Relaxed structures from a DFT study of Mo(NMe2)4 adsorbed on bare θ-TaN(0001), ending in Ta

They can include metastable forms and reference structures, such as a clean host or a free molecule. Learned potentials proposed many of the starting structures, and made any amorphous part.

A slab (C8H24MoN40Ta48), relaxed in rev-vdW-DF2 with the first 36 atoms held:
121
Lattice="10.1844 0 0 -5.0922 8.8199 0 0 0 33.1122" pbc="T T F"
Ta 0 0 5.017
Ta 5.092 0 5.017
Ta 2.546 1.47 5.017
Ta 7.638 1.47 5.017
Ta 0 2.94 5.017
Ta 5.092 2.94 5.017
Ta -2.546 4.41 5.017
Ta 2.546 4.41 5.017
Ta 0 5.88 5.017
Ta 5.092 5.88 5.017
Ta -2.546 7.35 5.017
Ta 2.546 7.35 5.017
N 3.394 0 6.462
N 8.487 0 6.462
N 0.849 1.47 6.462
N 5.941 1.47 6.462
N -1.698 2.94 6.462
N 3.395 2.94 6.462
N 0.849 4.41 6.462
N 5.941 4.41 6.462
N -1.698 5.88 6.462
N 3.394 5.88 6.462
N -4.243 7.35 6.462
N 0.849 7.35 6.462
Ta 0 0 7.907
Ta 5.092 0 7.907
Ta 2.546 1.47 7.907
Ta 7.638 1.47 7.907
Ta 0 2.94 7.907
Ta 5.092 2.94 7.907
Ta -2.546 4.41 7.907
Ta 2.546 4.41 7.907
Ta 0 5.88 7.907
Ta 5.092 5.88 7.907
Ta -2.546 7.35 7.907
Ta 2.546 7.35 7.907
N 5.944 1.47 9.348
N 3.394 2.938 9.35
N 0.85 7.35 9.349
N 3.392 0 9.351
N 8.488 0.001 9.353
N 0.845 1.471 9.36
N -1.695 2.942 9.357
N 0.847 4.405 9.355
N 5.942 4.411 9.358
N -1.7 5.878 9.352
N 3.397 5.878 9.351
N 5.937 7.35 9.354
Ta 10.18 0.002 10.815
Ta 2.543 1.469 10.807
Ta 7.645 1.474 10.802
Ta 0.001 2.936 10.823
Ta 5.095 2.943 10.796
Ta -2.545 4.411 10.815
Ta 2.547 4.407 10.798
Ta -0.001 5.874 10.796
Ta 5.092 5.881 10.812
Ta -2.552 7.348 10.799
Ta 2.55 7.351 10.796
Ta 0 8.819 10.791
N 8.47 0.004 12.217
N 5.95 1.474 12.207
N -1.69 2.947 12.249
N 3.412 2.951 12.207
N 0.854 4.406 12.223
N 5.946 4.423 12.236
N -1.698 5.891 12.225
N 3.387 5.864 12.225
N 0.856 7.349 12.199
N 5.938 7.345 12.227
N -1.698 8.793 12.197
N 0.844 1.474 12.265
Ta 2.529 1.44 13.698
Ta 7.613 1.512 13.685
Ta 5.077 2.862 13.67
Ta 2.578 4.396 13.672
Ta -2.548 4.46 13.725
Ta 0 5.919 13.652
Ta 5.12 5.855 13.74
Ta 2.53 7.299 13.661
Ta -2.551 7.412 13.674
Ta 0.016 8.807 13.663
Ta 5.05 8.783 13.743
Ta 0.009 3.02 13.798
N 6.315 5.042 15.477
H 8.166 1.803 15.709
H 5.085 3.225 15.782
H 2.624 3.71 15.757
N 9.449 0.088 15.893
Mo 1.13 1.201 15.903
N 0.539 3.227 16.045
H -2.956 6.928 16.02
H 7.336 0.216 16.192
C 8.251 0.831 16.286
C 5.711 3.989 16.315
H 1.537 5.1 16.301
H -0.917 8.684 16.325
C 1.737 4.014 16.386
C -3.108 5.905 16.423
H 5.134 7.026 16.452
H -2.127 5.483 16.665
H 3.389 7.193 16.706
H -1.468 3.314 16.752
C 4.361 7.72 16.771
H 6.472 3.418 16.878
H 4.995 4.435 17.037
C -0.462 3.609 17.057
H -0.452 4.707 17.175
C 3.791 0.069 17.336
N 2.455 0.613 17.253
H 8.308 1.19 17.336
H 2.096 3.794 17.417
H 6.516 6.031 17.373
H 4.478 0.778 17.844
H 4.523 8.01 17.831
H -1.286 7.941 17.916
H -0.232 3.175 18.052
H 0.86 1.219 18.524
C 1.89 0.819 18.584
H 2.492 1.542 19.172
H -3.25 8.689 19.155

A slab (C8H24MoN40Ta48), relaxed in vdW-DF2 with the first 36 atoms held:
121
Lattice="10.427 0 0 -5.2135 9.03 0 0 0 33.9009" pbc="T T F"
Ta 0 0 5.136
Ta 5.214 0 5.136
Ta 2.606 1.505 5.136
Ta 7.82 1.505 5.136
Ta 0 3.01 5.136
Ta 5.214 3.01 5.136
Ta -2.606 4.515 5.136
Ta 2.606 4.515 5.136
Ta 0 6.02 5.136
Ta 5.213 6.02 5.136
Ta -2.606 7.525 5.136
Ta 2.606 7.525 5.136
N 3.475 0 6.616
N 8.689 0 6.616
N 0.869 1.505 6.616
N 6.083 1.505 6.616
N -1.738 3.01 6.616
N 3.475 3.01 6.616
N 0.869 4.515 6.616
N 6.083 4.515 6.616
N -1.738 6.02 6.616
N 3.475 6.02 6.616
N -4.345 7.525 6.616
N 0.869 7.525 6.616
Ta 0 0 8.095
Ta 5.214 0 8.095
Ta 2.606 1.505 8.095
Ta 7.82 1.505 8.095
Ta 0 3.01 8.095
Ta 5.214 3.01 8.095
Ta -2.606 4.515 8.095
Ta 2.606 4.515 8.095
Ta 0 6.02 8.095
Ta 5.213 6.02 8.095
Ta -2.606 7.525 8.095
Ta 2.606 7.525 8.095
N 3.471 0 9.571
N 8.693 0.001 9.576
N 0.864 1.505 9.587
N 6.085 1.505 9.567
N -1.736 3.01 9.579
N 3.474 3.008 9.569
N 0.867 4.509 9.576
N 6.083 4.516 9.581
N -1.741 6.017 9.571
N 3.479 6.019 9.572
N 0.87 7.525 9.569
N 6.077 7.525 9.578
Ta -0.002 6.013 11.05
Ta -0.002 9.029 11.044
Ta -0.002 0.003 11.088
Ta 2.601 1.503 11.067
Ta 7.829 1.508 11.059
Ta 0.001 3.004 11.089
Ta 5.215 3.014 11.051
Ta -2.606 4.516 11.073
Ta 2.607 4.511 11.052
Ta 5.214 6.022 11.075
Ta -2.616 7.523 11.055
Ta 2.612 7.527 11.051
N 6.085 1.506 12.481
N -1.735 3.018 12.534
N 3.49 3.019 12.482
N 0.871 4.513 12.501
N 6.09 4.529 12.526
N -1.739 6.029 12.5
N 3.47 6.008 12.505
N 0.873 7.524 12.476
N 6.073 7.521 12.523
N -1.742 9.001 12.474
N 3.47 9.029 12.504
N 0.862 1.51 12.567
Ta 7.791 1.522 13.992
Ta 5.18 2.909 13.989
Ta 2.639 4.517 13.98
Ta -0.005 6.059 13.978
Ta 2.593 7.471 13.98
Ta -2.591 7.58 13.981
Ta 0.011 9.006 13.987
Ta 2.574 1.492 14.054
Ta -2.614 4.544 14.059
Ta 5.247 6.007 14.094
Ta -0.011 3.115 14.161
Ta 5.172 8.985 14.156
N 6.441 5.09 15.857
H 5.118 3.355 16.145
Mo 1.255 1.427 16.335
H 8.272 1.458 16.255
N 9.93 0.093 16.429
H 2.437 4.203 16.42
H -2.903 6.865 16.455
N 0.443 3.381 16.558
C 5.791 4.037 16.697
H 4.449 0.566 16.763
C -3.139 5.869 16.833
H 2.634 8.834 16.801
C 8.6 0.598 16.861
C 1.528 4.306 17.026
H 1.196 5.349 16.988
H -2.198 5.366 17.024
H -1.585 3.169 17.197
H 6.527 3.412 17.218
H 4.409 7.128 17.164
H 5.127 4.501 17.441
H -4.374 7.769 17.358
C 5.008 8.019 17.395
C -0.633 3.504 17.589
C 4.046 0.573 17.774
N 2.635 0.973 17.751
H 6.763 5.974 17.791
H 8.622 0.966 17.899
H -0.73 4.55 17.894
H 1.827 4.064 18.059
H -1.045 8.598 18.21
H 4.641 1.272 18.385
H 4.77 8.336 18.42
H -0.394 2.933 18.498
C 2.104 1.024 19.132
H 1.049 1.31 19.143
H 2.19 0.044 19.625
H 2.656 1.757 19.739
